Relaxed structures from a DFT study of interstitial H in amorphous In-Ga-Zn oxide (In:Ga:Zn = 3:1:1)

They can include metastable forms and reference structures, such as a clean host or a free molecule. Learned potentials proposed many of the starting structures, and made any amorphous part.

A periodic cell (Ga14HIn42O98Zn14, charge +1), relaxed in r2SCAN:
169
Lattice="12.9744 0 0 0 12.9744 0 0 0 12.9744" pbc="T T T"
Ga 11.981 4.234 0.017
O 2.939 7.845 0.101
O 1.575 0.766 0.287
In 1.04 6.885 0.475
O 4.622 0.404 0.589
In 3.306 1.961 0.553
O 5.114 3.233 0.636
O 10.095 4.223 0.556
O 8.065 1.525 0.716
O 11.885 2.403 0.652
In 10.48 11.712 0.829
O 0.311 4.987 1.072
O 12.368 10.681 1.139
O 5.843 7.471 1.243
Zn 5.022 5.18 1.339
In 1 12.071 1.284
In 9.941 2.232 1.401
O 2.468 10.689 1.421
O 11.706 7.339 1.537
In 6.255 9.62 1.462
Zn 9.025 5.477 1.591
In 6.93 2.949 1.745
O 7.004 5.062 1.677
Zn 3.745 7.604 1.902
O 9.467 10.46 2.156
O 10.267 0.272 2.275
O 3.449 5.698 2.272
O 6.741 11.593 2.278
O 1.324 7.763 2.387
In 5.272 12.953 2.448
O 2.761 2.299 2.496
In 12.657 9.06 2.53
Zn 12.21 5.712 2.594
O 4.373 9.265 2.726
O 8.768 3.105 2.907
Zn 6.907 6.84 2.893
O 8.938 6.716 3.038
O 5.85 1.823 3.159
In 2.439 4.158 3.244
Ga 3.055 10.491 3.219
O 0.441 12.853 3.167
O 7.094 8.905 3.276
In 8.574 12.042 3.252
O 3.532 12.342 3.421
In 9.203 8.873 3.594
Zn 11.588 0.456 3.706
O 11.094 4.73 3.819
O 1.241 10.12 3.843
O 0.759 5.204 3.915
In 2.071 0.953 3.968
Zn 1.599 6.907 4.105
O 11.324 8.723 4.065
Zn 5.292 8.685 4.404
O 8.419 0.53 4.724
Ga 5.152 2.485 4.699
O 4.092 4.012 4.699
O 6.023 6.746 4.667
O 1.382 2.771 4.843
In 9.731 5.924 4.831
O 11.214 1.97 4.91
In 9.068 2.533 4.878
O 3.301 7.473 4.879
O 8.954 10.645 4.853
Ga 0.346 11.391 4.919
O 11.572 11.912 4.928
In 12.492 3.775 5.042
O 3.727 10.31 5.165
O 3.822 1.356 5.314
Zn 4.167 12.367 5.418
O 9.045 7.81 5.534
In 4.344 5.855 5.656
O 1.573 12.565 5.653
O 6.625 2.572 5.808
O 8.582 4.453 5.804
In 2.155 9.038 5.841
Zn 7.354 10.561 5.83
O 0.723 7.414 5.922
O 6.001 11.965 5.91
In 11.734 8.242 6.017
O 6.192 9.075 6.274
O 0.35 10.076 6.34
O 11.147 6.251 6.442
In 7.255 7.27 6.399
In 10.239 11.308 6.414
In 2.723 2.874 6.488
In 7.354 0.55 6.567
Ga 7.049 4.09 6.792
O 2.588 5.103 6.904
In 11.397 1.434 7.041
O 9.239 1.817 7.086
O 12.369 3.31 7.071
O 5.937 5.612 7.116
In 4.806 10.347 7.201
Zn 0.897 6.033 7.253
O 8.357 11.68 7.319
Ga 1.991 12.702 7.441
O 10.883 9.546 7.461
O 3.784 12.209 7.537
O 3.253 9.046 7.609
O 1.762 1.502 7.74
O 4.366 3.353 7.711
O 11.484 12.434 7.772
O 8.157 6.67 8.22
In 10.21 6.175 8.29
In 12.793 10.286 8.348
O 6.443 0.894 8.443
O 7.229 3.613 8.577
Ga 3.421 4.785 8.658
O 12.776 5.693 8.762
O 1.346 11.623 8.806
In 9.144 2.482 9.12
Ga 5.567 2.63 9.069
Ga 2.602 8.361 9.129
O 5.803 10.703 9.07
O 11.344 1.827 9.234
In 12.367 3.687 9.164
O 0.774 8.54 9.194
O 3.187 6.582 9.257
Zn 10.073 9.268 9.31
In 7.724 11.784 9.295
In 4.839 12.732 9.345
O 1.895 3.863 9.426
O 10.244 4.406 9.399
In 6.63 5.76 9.381
Zn 2.344 1.936 9.558
O 10.791 7.572 9.7
O 9.077 0.299 9.893
O 4.183 1.634 9.889
O 4.875 4.541 9.909
In 11.118 12.775 9.927
O 11.533 10.659 10
O 8.498 10.007 10.101
In 12.735 7.009 10.371
O 1.007 0.82 10.474
O 5.886 7.442 10.607
O 3.535 8.957 10.631
Ga 1.8 12.144 10.556
In 5.773 9.502 10.825
O 3.583 11.916 10.844
O 6.506 12.505 10.976
O 6.295 2.64 11.053
H 7.126 3.16 11.101
O 8.98 2.691 11.187
Ga 1.664 4.258 11.23
O 7.553 5.299 11.177
In 3.77 6.86 11.308
O 12.928 3.49 11.381
In 9.505 4.785 11.485
O 1.591 6.056 11.499
In 8.022 0.804 11.765
Ga 4.937 3.825 11.757
O 11.447 5.805 11.869
In 12.283 10.165 11.91
O 1.227 10.959 11.854
O 3.054 3.351 11.981
Ga 8.763 10.051 11.953
O 11.677 12.603 12.052
In 12.909 1.388 12.162
O 12.787 8.139 12.167
Zn 5.026 12.202 12.208
O 4.967 5.59 12.393
O 10.388 9.286 12.422
In 6.967 6.855 12.504
O 7.288 9.118 12.488
In 2.943 9.888 12.512
O 8.909 11.822 12.459
O 5.001 10.292 12.702
O 9.087 6.703 12.932
Ga 10.813 7.448 12.863

A periodic cell (Ga14HIn42O98Zn14, charge +1), relaxed in HSE06:
169
Lattice="12.9744 0 0 0 12.9744 0 0 0 12.9744" pbc="T T T"
O 2.924 7.839 0.112
O 1.547 0.778 0.319
O 10.069 4.225 0.538
In 1.017 6.893 0.465
O 4.575 0.386 0.598
In 3.295 1.965 0.559
O 11.851 2.411 0.602
O 5.122 3.218 0.628
O 8.076 1.548 0.689
In 10.484 11.704 0.846
O 0.266 5.012 1.046
O 12.372 10.689 1.139
O 5.873 7.479 1.221
Zn 5.041 5.161 1.325
In 1.001 12.079 1.309
In 9.94 2.229 1.395
O 2.461 10.701 1.426
O 11.67 7.357 1.535
In 6.253 9.626 1.454
Zn 8.993 5.492 1.578
In 6.934 2.933 1.749
O 6.993 5.032 1.741
Zn 3.776 7.581 1.889
O 9.49 10.466 2.19
O 10.274 0.27 2.272
O 3.476 5.683 2.279
O 6.743 11.602 2.273
O 1.258 7.741 2.386
In 5.265 12.944 2.434
O 2.754 2.301 2.498
In 12.624 9.058 2.533
Zn 12.209 5.715 2.592
O 4.37 9.259 2.709
O 8.778 3.063 2.905
Zn 6.915 6.848 2.9
O 5.847 1.807 3.146
O 8.942 6.714 3.053
Ga 3.053 10.479 3.22
O 0.462 12.866 3.178
In 2.472 4.153 3.257
O 7.099 8.921 3.256
In 8.571 12.028 3.265
O 3.552 12.325 3.434
In 9.196 8.871 3.614
Zn 11.591 0.434 3.718
O 1.243 10.113 3.839
O 11.119 4.758 3.864
O 0.782 5.164 3.902
In 2.088 0.952 3.977
Zn 1.567 6.895 4.104
O 11.317 8.716 4.083
Zn 5.305 8.724 4.402
O 8.422 0.523 4.728
Ga 5.162 2.472 4.691
O 4.114 4.006 4.695
O 5.993 6.788 4.663
In 9.721 5.922 4.845
O 11.211 1.965 4.917
In 9.071 2.521 4.871
O 1.402 2.757 4.865
O 3.263 7.441 4.887
O 8.962 10.648 4.87
Ga 0.375 11.378 4.934
O 11.603 11.891 4.939
In 12.511 3.746 5.033
O 3.747 10.269 5.161
O 3.833 1.351 5.308
Zn 4.174 12.351 5.422
O 9.001 7.796 5.529
In 4.344 5.851 5.636
O 1.608 12.55 5.65
O 6.624 2.555 5.805
O 8.57 4.435 5.778
O 0.71 7.405 5.938
In 2.174 9.011 5.85
Zn 7.376 10.568 5.878
O 6.008 11.962 5.93
In 11.741 8.234 6.025
O 6.204 9.086 6.301
In 7.224 7.269 6.395
O 0.4 10.072 6.354
In 10.258 11.317 6.415
In 2.748 2.863 6.495
O 11.093 6.289 6.478
In 7.358 0.546 6.565
Ga 7.046 4.079 6.78
O 2.61 5.095 6.908
In 11.371 1.461 7.051
O 9.23 1.832 7.091
O 12.355 3.316 7.067
O 5.934 5.599 7.078
In 4.811 10.337 7.214
Zn 0.922 6.027 7.273
O 8.38 11.697 7.329
O 10.923 9.568 7.444
Ga 2.005 12.698 7.439
O 3.791 12.186 7.539
O 3.259 9.045 7.622
O 1.793 1.495 7.734
O 4.377 3.35 7.713
O 11.461 12.475 7.764
O 8.112 6.666 8.216
In 10.152 6.19 8.303
O 6.459 0.879 8.441
In 12.834 10.26 8.35
O 7.224 3.614 8.563
Ga 3.43 4.782 8.658
O 12.809 5.679 8.789
O 1.34 11.637 8.803
In 9.13 2.484 9.115
Ga 5.573 2.629 9.068
Ga 2.612 8.352 9.14
O 5.809 10.703 9.083
O 11.33 1.842 9.243
In 12.331 3.702 9.16
O 0.786 8.524 9.196
O 3.19 6.58 9.272
Zn 10.115 9.298 9.302
In 7.727 11.798 9.294
In 4.849 12.736 9.328
O 1.923 3.864 9.434
O 10.222 4.418 9.393
In 6.612 5.76 9.384
Zn 2.347 1.937 9.557
O 10.798 7.581 9.668
O 9.09 0.296 9.905
O 4.191 1.624 9.862
O 4.88 4.558 9.901
In 11.123 12.776 9.91
O 11.581 10.67 9.987
O 8.55 10.054 10.088
In 12.718 7.008 10.367
O 1.033 0.814 10.497
O 5.869 7.462 10.609
Ga 1.809 12.133 10.553
O 3.522 8.95 10.653
In 5.727 9.513 10.83
O 3.595 11.922 10.815
O 6.268 2.654 11.033
O 6.522 12.514 10.982
H 7.138 3.104 11.094
O 8.906 2.708 11.156
Ga 1.663 4.259 11.224
O 7.567 5.361 11.162
In 3.757 6.854 11.32
O 12.926 3.495 11.367
In 9.48 4.777 11.481
O 1.589 6.052 11.51
In 8.048 0.781 11.768
Ga 4.933 3.826 11.756
O 1.241 10.936 11.841
O 11.404 5.813 11.854
Ga 8.769 10.071 11.935
In 12.29 10.171 11.908
O 3.052 3.35 11.989
O 11.679 12.605 12.029
In 12.91 1.382 12.156
O 12.775 8.137 12.154
Zn 5.015 12.218 12.191
O 4.966 5.591 12.383
O 10.391 9.3 12.407
In 6.97 6.907 12.47
O 7.277 9.159 12.458
In 2.934 9.876 12.54
O 8.924 11.825 12.483
O 4.982 10.299 12.704
O 9.061 6.735 12.949
Ga 10.79 7.458 12.865
Ga 11.957 4.243 12.964

A periodic cell (Ga14In42O98Zn14), relaxed in r2SCAN:
168
Lattice="12.9744 0 0 0 12.9744 0 0 0 12.9744" pbc="T T T"
Ga 11.99 4.242 0.034
O 9.052 6.672 0.028
O 3.001 7.821 0.092
O 1.585 0.769 0.278
In 3.327 1.96 0.534
In 1.111 6.869 0.475
O 4.609 0.375 0.596
O 5.154 3.202 0.649
O 10.115 4.232 0.587
O 8.028 1.549 0.662
O 11.906 2.416 0.679
In 10.436 11.729 0.798
O 0.319 5.002 1.082
O 12.334 10.678 1.126
In 0.982 12.057 1.238
In 9.926 2.206 1.321
Zn 5.025 5.127 1.345
O 5.866 7.465 1.262
O 2.45 10.672 1.407
In 6.279 9.615 1.46
Zn 9.01 5.439 1.642
O 11.66 7.338 1.566
In 6.944 2.928 1.798
O 6.989 5.036 1.779
Zn 3.837 7.582 1.868
O 9.485 10.453 2.176
O 10.253 0.275 2.265
O 3.448 5.687 2.258
O 6.759 11.585 2.279
O 1.292 7.758 2.384
In 5.274 12.926 2.446
O 2.779 2.289 2.486
In 12.629 9.054 2.511
Zn 12.221 5.723 2.604
O 4.381 9.265 2.712
O 8.805 3.055 2.901
Zn 6.917 6.833 2.914
O 8.943 6.709 3.069
O 0.442 12.837 3.143
O 5.864 1.779 3.183
In 2.451 4.144 3.247
Ga 3.045 10.473 3.199
O 7.101 8.908 3.285
In 8.586 12.029 3.271
O 3.532 12.32 3.419
In 9.208 8.869 3.615
Zn 11.589 0.455 3.688
O 11.111 4.743 3.843
O 1.24 10.103 3.846
O 0.779 5.201 3.919
In 2.073 0.938 3.951
Zn 1.611 6.913 4.093
O 11.331 8.736 4.084
Zn 5.288 8.703 4.408
Ga 5.159 2.462 4.71
O 4.114 3.999 4.691
O 6.009 6.765 4.671
O 8.452 0.511 4.752
O 1.403 2.762 4.834
O 11.252 1.96 4.92
In 9.107 2.519 4.883
In 9.747 5.932 4.86
O 3.301 7.468 4.882
O 8.96 10.642 4.879
Ga 0.34 11.38 4.909
O 11.576 11.929 4.942
In 12.516 3.771 5.043
O 3.747 10.284 5.153
O 3.822 1.339 5.315
Zn 4.175 12.345 5.409
O 9.037 7.815 5.553
O 1.588 12.538 5.63
In 4.346 5.847 5.651
O 6.631 2.549 5.811
O 8.581 4.444 5.786
In 2.156 9.042 5.842
O 0.739 7.413 5.93
Zn 7.369 10.558 5.876
O 6.014 11.962 5.905
In 11.763 8.27 6.037
O 6.198 9.074 6.291
In 7.246 7.262 6.402
O 0.345 10.083 6.353
In 10.232 11.339 6.433
In 2.743 2.859 6.494
O 11.155 6.287 6.461
In 7.367 0.545 6.59
Ga 7.054 4.071 6.786
O 2.596 5.081 6.89
In 11.432 1.442 7.066
O 9.266 1.832 7.081
O 12.371 3.343 7.075
O 5.943 5.595 7.098
In 4.81 10.337 7.207
Zn 0.927 6.042 7.273
O 8.354 11.681 7.365
Ga 1.993 12.691 7.423
O 10.878 9.569 7.469
O 3.779 12.191 7.513
O 3.241 9.059 7.615
O 1.688 1.49 7.678
O 4.384 3.349 7.733
O 11.471 12.439 7.816
O 8.15 6.673 8.22
In 10.206 6.219 8.299
O 6.423 0.866 8.443
In 12.761 10.348 8.364
O 7.243 3.61 8.566
Ga 3.424 4.781 8.656
O 12.802 5.724 8.783
O 1.363 11.628 8.809
In 9.164 2.545 9.116
Ga 5.563 2.567 9.118
Ga 2.573 8.379 9.134
O 5.797 10.7 9.081
O 11.361 1.847 9.232
In 12.366 3.722 9.172
O 3.122 6.589 9.22
O 0.748 8.592 9.21
Zn 10.066 9.289 9.31
O 1.88 3.858 9.415
O 10.263 4.449 9.384
In 6.64 5.716 9.373
In 7.729 11.81 9.365
In 4.813 12.691 9.351
Zn 2.251 1.92 9.505
O 10.807 7.601 9.705
O 4.068 1.563 9.769
O 9.009 0.398 9.894
O 4.839 4.626 9.928
O 11.498 10.695 10.032
In 11.033 12.82 9.999
O 8.46 9.973 10.086
In 12.745 7.034 10.394
O 0.969 0.808 10.472
O 5.864 7.429 10.584
O 3.528 8.938 10.629
Ga 1.788 12.149 10.571
In 5.772 9.479 10.819
O 3.562 11.873 10.873
O 6.205 2.576 10.957
O 6.471 12.546 10.977
O 9.188 2.713 11.209
Ga 1.701 4.234 11.232
O 7.59 5.364 11.157
In 3.8 6.804 11.265
O 12.942 3.509 11.396
In 9.501 4.785 11.504
O 1.633 6.031 11.505
In 7.727 1.199 11.619
Ga 5.047 3.791 11.745
O 11.441 5.826 11.886
Ga 8.781 9.993 11.94
In 12.272 10.129 11.916
O 1.205 10.967 11.873
O 3.105 3.353 11.976
O 11.676 12.646 12.077
In 12.911 1.41 12.17
O 12.894 8.145 12.187
Zn 5.032 12.175 12.217
O 5.019 5.567 12.409
O 10.401 9.183 12.375
O 8.945 11.742 12.384
In 6.957 6.853 12.498
O 7.289 9.079 12.482
In 2.938 9.869 12.495
O 5.008 10.268 12.704
Ga 10.772 7.396 12.906

A periodic cell (Ga14In42O98Zn14), relaxed in HSE06:
168
Lattice="12.9744 0 0 0 12.9744 0 0 0 12.9744" pbc="T T T"
Ga 11.967 4.25 0.014
O 9.008 6.686 0.056
O 2.993 7.815 0.107
O 1.554 0.778 0.315
In 3.313 1.954 0.545
In 1.097 6.879 0.462
O 4.572 0.358 0.603
O 8.034 1.585 0.624
O 11.877 2.424 0.642
O 5.154 3.181 0.637
O 10.092 4.234 0.567
In 10.44 11.723 0.815
O 0.277 5.031 1.057
O 12.335 10.681 1.119
O 5.889 7.468 1.248
In 9.922 2.203 1.312
Zn 5.035 5.104 1.331
In 0.982 12.058 1.259
O 2.442 10.677 1.413
In 6.277 9.617 1.45
Zn 8.975 5.434 1.643
O 11.618 7.358 1.558
In 6.942 2.911 1.797
O 6.971 5.003 1.831
Zn 3.871 7.559 1.858
O 9.521 10.456 2.218
O 10.256 0.273 2.26
O 3.472 5.671 2.271
O 6.763 11.59 2.278
O 1.213 7.729 2.386
In 5.269 12.915 2.433
O 2.773 2.288 2.491
In 12.588 9.051 2.511
Zn 12.225 5.735 2.602
O 4.379 9.261 2.701
O 8.81 3.021 2.893
Zn 6.922 6.84 2.92
O 8.942 6.701 3.086
O 5.858 1.764 3.169
Ga 3.043 10.462 3.202
O 0.46 12.842 3.152
In 2.48 4.136 3.26
O 7.108 8.922 3.264
In 8.585 12.011 3.285
O 3.552 12.305 3.43
In 9.2 8.865 3.638
Zn 11.592 0.433 3.695
O 1.243 10.095 3.845
O 11.139 4.773 3.882
O 0.804 5.162 3.91
In 2.087 0.933 3.96
Zn 1.582 6.901 4.095
O 11.324 8.721 4.102
Zn 5.302 8.739 4.405
Ga 5.168 2.447 4.702
O 4.132 3.99 4.69
O 5.98 6.804 4.666
O 8.454 0.505 4.753
O 11.249 1.956 4.92
In 9.112 2.507 4.87
O 1.421 2.745 4.851
In 9.742 5.931 4.873
O 3.266 7.439 4.893
O 8.963 10.643 4.901
Ga 0.365 11.368 4.922
In 12.533 3.746 5.032
O 11.601 11.911 4.953
O 3.762 10.252 5.155
O 3.832 1.334 5.311
Zn 4.186 12.33 5.416
O 8.992 7.798 5.547
In 4.344 5.842 5.631
O 1.611 12.529 5.632
O 6.631 2.535 5.807
O 8.578 4.424 5.758
O 0.731 7.408 5.948
In 2.173 9.02 5.852
Zn 7.388 10.567 5.929
O 6.022 11.962 5.928
In 11.777 8.267 6.046
O 6.207 9.085 6.317
In 7.214 7.262 6.395
O 0.386 10.078 6.364
In 10.247 11.348 6.436
In 2.766 2.851 6.499
O 11.108 6.326 6.492
In 7.375 0.542 6.589
Ga 7.057 4.063 6.769
O 2.617 5.071 6.894
In 11.41 1.462 7.069
O 9.261 1.845 7.08
O 12.365 3.341 7.065
O 5.94 5.579 7.056
In 4.814 10.326 7.225
Zn 0.958 6.044 7.296
O 8.375 11.7 7.381
Ga 2.008 12.69 7.423
O 10.915 9.592 7.454
O 3.786 12.168 7.52
O 3.246 9.056 7.628
O 1.731 1.486 7.679
O 4.39 3.346 7.741
O 11.449 12.473 7.81
O 8.102 6.668 8.209
In 10.143 6.236 8.303
O 6.433 0.862 8.436
In 12.794 10.334 8.366
O 7.243 3.614 8.549
Ga 3.426 4.777 8.659
O 12.848 5.711 8.815
O 1.353 11.649 8.808
Ga 5.572 2.559 9.103
In 9.165 2.556 9.098
Ga 2.577 8.371 9.144
O 5.805 10.698 9.1
O 11.357 1.863 9.23
In 12.342 3.737 9.159
O 3.121 6.589 9.23
O 0.755 8.582 9.2
Zn 10.106 9.318 9.303
In 4.826 12.692 9.339
O 1.904 3.855 9.425
O 10.255 4.464 9.363
In 6.621 5.71 9.37
In 7.737 11.821 9.378
Zn 2.271 1.922 9.511
O 10.813 7.608 9.664
O 4.091 1.555 9.758
O 9.014 0.404 9.904
O 4.837 4.648 9.927
O 11.542 10.708 10.026
In 11.03 12.826 9.99
O 8.508 10.009 10.074
In 12.724 7.044 10.386
O 1.01 0.815 10.504
O 5.839 7.44 10.589
Ga 1.796 12.143 10.572
O 3.51 8.93 10.651
In 5.724 9.481 10.826
O 3.574 11.878 10.845
O 6.202 2.607 10.94
O 6.48 12.572 10.977
O 7.619 5.431 11.125
O 9.157 2.74 11.168
Ga 1.694 4.232 11.23
In 3.788 6.794 11.274
O 12.933 3.517 11.387
In 9.486 4.784 11.495
O 1.65 6.02 11.523
In 7.71 1.24 11.594
Ga 5.022 3.783 11.741
O 11.397 5.846 11.877
Ga 8.788 9.988 11.926
In 12.283 10.124 11.915
O 1.217 10.958 11.87
O 3.092 3.339 11.986
O 11.671 12.663 12.055
In 12.911 1.409 12.168
O 12.932 8.154 12.156
Zn 5.022 12.185 12.201
O 10.41 9.164 12.344
O 5.023 5.562 12.4
O 8.964 11.714 12.416
In 6.948 6.884 12.469
O 7.275 9.103 12.454
In 2.926 9.854 12.521
O 4.99 10.273 12.705
Ga 10.722 7.389 12.918

A periodic cell (Ga14HIn42O98Zn14, charge +1), relaxed in r2SCAN:
169
Lattice="12.9744 0 0 0 12.9744 0 0 0 12.9744" pbc="T T T"
Ga 11.978 4.265 0.029
O 2.988 7.83 0.074
O 1.601 0.773 0.295
In 1.108 6.88 0.471
O 4.653 0.419 0.601
In 3.334 1.974 0.554
O 5.15 3.236 0.622
O 10.083 4.227 0.558
O 8.107 1.517 0.744
O 11.911 2.441 0.689
In 10.516 11.723 0.818
O 0.313 5.019 1.081
O 12.379 10.68 1.127
O 5.933 7.518 1.336
In 1.008 12.074 1.282
In 9.975 2.253 1.442
Zn 5.031 5.121 1.399
O 2.458 10.673 1.415
In 6.268 9.654 1.522
Zn 9.021 5.493 1.602
O 11.634 7.36 1.583
O 7.008 5.049 1.721
In 6.961 2.941 1.757
Zn 3.851 7.576 1.817
O 9.486 10.463 2.139
O 10.308 0.279 2.275
O 3.481 5.704 2.327
O 6.759 11.615 2.334
O 1.293 7.742 2.396
O 2.781 2.306 2.501
In 12.648 9.059 2.526
In 5.267 12.959 2.467
Zn 12.238 5.753 2.613
O 4.355 9.244 2.719
O 8.79 3.112 2.936
Zn 6.913 6.818 2.948
O 8.914 6.754 3.042
O 5.858 1.83 3.16
Ga 3.026 10.475 3.213
In 8.647 12.086 3.232
O 0.436 12.859 3.168
In 2.441 4.154 3.272
O 7.08 9.052 3.434
O 3.513 12.339 3.401
In 9.256 8.888 3.593
Zn 11.602 0.477 3.735
O 11.112 4.767 3.837
O 1.201 10.126 3.834
O 0.779 5.22 3.942
In 2.069 0.955 3.972
Zn 1.62 6.932 4.119
O 11.345 8.742 4.098
Zn 5.046 8.53 4.446
O 8.427 0.556 4.706
Ga 5.171 2.467 4.711
O 4.093 3.981 4.736
O 6.008 6.697 4.664
In 9.736 5.943 4.842
O 8.91 10.67 4.834
O 11.228 1.992 4.923
In 9.076 2.547 4.918
O 1.393 2.772 4.854
Ga 0.311 11.393 4.922
O 3.308 7.465 4.959
Zn 7.027 10.353 5.048
O 11.538 11.933 4.963
In 12.505 3.795 5.068
O 3.682 10.293 5.124
O 3.836 1.338 5.323
Zn 4.146 12.336 5.396
O 9.039 7.82 5.527
O 1.572 12.546 5.648
In 4.347 5.813 5.698
O 6.626 2.551 5.837
O 8.569 4.474 5.806
O 6.009 11.862 5.775
In 2.135 9.073 5.891
O 0.744 7.428 5.955
In 11.75 8.261 6.055
O 6.102 9.007 6.209
O 0.316 10.087 6.349
In 7.254 7.287 6.399
In 10.148 11.297 6.421
In 7.352 0.446 6.523
In 2.755 2.867 6.503
O 11.139 6.275 6.463
Ga 7.05 4.087 6.8
O 2.587 5.071 6.901
In 11.402 1.424 7.056
O 9.258 1.843 7.09
O 12.371 3.307 7.089
O 5.944 5.617 7.128
In 4.896 10.355 7.192
Zn 0.951 6.075 7.314
O 8.398 11.793 7.393
Ga 2.025 12.69 7.429
O 10.853 9.562 7.478
O 3.824 12.202 7.502
O 3.24 9.178 7.639
O 1.779 1.49 7.724
O 4.374 3.391 7.8
O 11.497 12.42 7.796
O 8.152 6.68 8.224
In 10.207 6.193 8.312
In 12.738 10.385 8.344
O 6.414 0.85 8.394
O 7.195 3.616 8.586
Ga 3.374 4.83 8.68
O 12.768 5.718 8.775
O 1.373 11.637 8.81
Ga 5.582 2.516 9.018
In 9.139 2.488 9.122
Ga 2.55 8.472 9.136
O 5.817 10.712 9.093
In 12.36 3.708 9.172
O 3.002 6.66 9.158
O 0.721 8.642 9.235
O 11.337 1.846 9.252
Zn 10.061 9.278 9.327
In 7.745 11.796 9.322
O 1.866 3.86 9.432
O 10.232 4.417 9.422
In 6.617 5.773 9.379
In 4.823 12.685 9.356
Zn 2.32 1.933 9.549
O 10.785 7.585 9.728
O 4.152 1.587 9.849
O 9.092 0.321 9.94
O 4.716 4.855 10.022
O 11.509 10.687 10.038
In 11.13 12.803 9.951
O 8.48 10.001 10.135
In 12.743 7.038 10.379
O 0.991 0.824 10.487
O 5.89 7.474 10.609
O 3.542 8.964 10.633
Ga 1.798 12.154 10.569
O 6.178 2.737 10.947
In 5.787 9.519 10.854
O 3.578 11.9 10.877
H 7.077 3.136 11.025
O 6.515 12.542 10.989
O 8.854 2.725 11.175
Ga 1.661 4.256 11.239
O 7.523 5.329 11.182
In 3.795 6.822 11.2
O 12.922 3.502 11.399
In 9.472 4.8 11.496
O 1.611 6.054 11.492
In 8.07 0.778 11.803
Ga 4.93 3.921 11.768
O 11.435 5.816 11.881
In 12.303 10.132 11.907
O 1.226 10.965 11.864
O 3.067 3.38 11.996
Ga 8.774 10.035 11.981
O 11.672 12.658 12.081
In 12.925 1.414 12.193
O 12.817 8.122 12.203
Zn 5.037 12.211 12.221
O 10.402 9.268 12.422
O 4.977 5.666 12.49
In 6.95 6.875 12.526
O 7.292 9.127 12.537
In 2.954 9.882 12.508
O 8.916 11.808 12.482
O 5.012 10.305 12.733
O 9.071 6.7 12.939
Ga 10.806 7.437 12.884
